Relaxed structures: Fm-3m SrF2(110) on Pm-3m CsCl(110)

1 cell of SrF2(110) on 1 of CsCl(110), with [1-10] along [001]; the film is strained by +0.2% and +0.2% in the plane and −0.2% along its normal. The learned potential PET-MAD placed the film on the substrate, for up to three pairs of terminations. DFT then relaxed up to 6 Å on each side of the interface, with the rest of the substrate held and the rest of the film rigid, and the same atoms of each slab alone.

The interface (7 Cl, 7 Cs, 18 F and 9 Sr atoms), relaxed in r2SCAN+rVV10:
41
Lattice="4.0925 0 0 0 5.7877 0 0 0 50.4" pbc="T T F"
Cs 0.004 -0.001 7.002
Cl 2.047 2.89 7.022
Cl 2.044 0.001 9.868
Cs 0.008 2.9 9.89
Cs 0 0 12.801
Cl 2.046 2.894 12.801
Cl 2.046 0 15.694
Cs 0 2.894 15.694
Cs 0 0 18.588
Cl 2.046 2.894 18.588
Cl 2.052 0.008 21.51
Cs 0.007 2.899 21.464
Cl 2.054 2.915 24.291
Cs 0.007 0.023 24.488
F 0.012 1.508 27.095
F 0.012 4.339 27.095
Sr 2.058 2.923 27.203
Sr 0.013 0.031 29.098
F 2.059 4.381 29.15
F 2.059 1.469 29.151
F 0.013 1.481 31.161
Sr 2.059 2.926 31.186
F 0.013 4.372 31.162
Sr 0.013 0.033 33.2
F 2.059 1.48 33.2
F 2.059 4.374 33.2
F 0.013 1.48 35.238
Sr 2.059 2.927 35.238
F 0.013 4.374 35.238
Sr 0.013 0.033 37.277
F 2.059 1.48 37.277
F 2.059 4.374 37.277
F 0.014 1.479 39.328
Sr 2.059 2.926 39.293
F 0.013 4.373 39.327
F 2.059 1.473 41.329
F 2.06 4.38 41.328
Sr 0.012 0.033 41.417
Sr 2.06 2.926 43.231
F 0.015 1.572 43.368
F 0.015 4.279 43.362

The strained slab of Fm-3m SrF2(110) alone (18 F and 9 Sr atoms), relaxed in r2SCAN+rVV10:
27
Lattice="4.0925 0 0 0 5.7877 0 0 0 30.24" pbc="T T F"
F 0.015 1.581 6.99
F 0.014 4.287 6.996
Sr 2.059 2.934 7.127
Sr 0.012 0.042 8.939
F 2.059 1.48 9.029
F 2.06 4.388 9.03
F 0.013 1.485 11.031
F 0.013 4.381 11.032
Sr 2.057 2.934 11.065
Sr 0.013 0.04 13.082
F 2.059 1.486 13.082
F 2.059 4.38 13.082
F 0.013 1.486 15.12
Sr 2.059 2.933 15.12
F 0.013 4.38 15.12
Sr 0.013 0.04 17.158
F 2.059 1.486 17.158
F 2.059 4.38 17.158
F 0.013 1.485 19.21
Sr 2.058 2.933 19.175
F 0.013 4.379 19.209
F 2.059 1.479 21.21
F 2.059 4.387 21.21
Sr 0.011 0.04 21.299
Sr 2.06 2.933 23.113
F 0.015 1.578 23.25
F 0.015 4.285 23.244
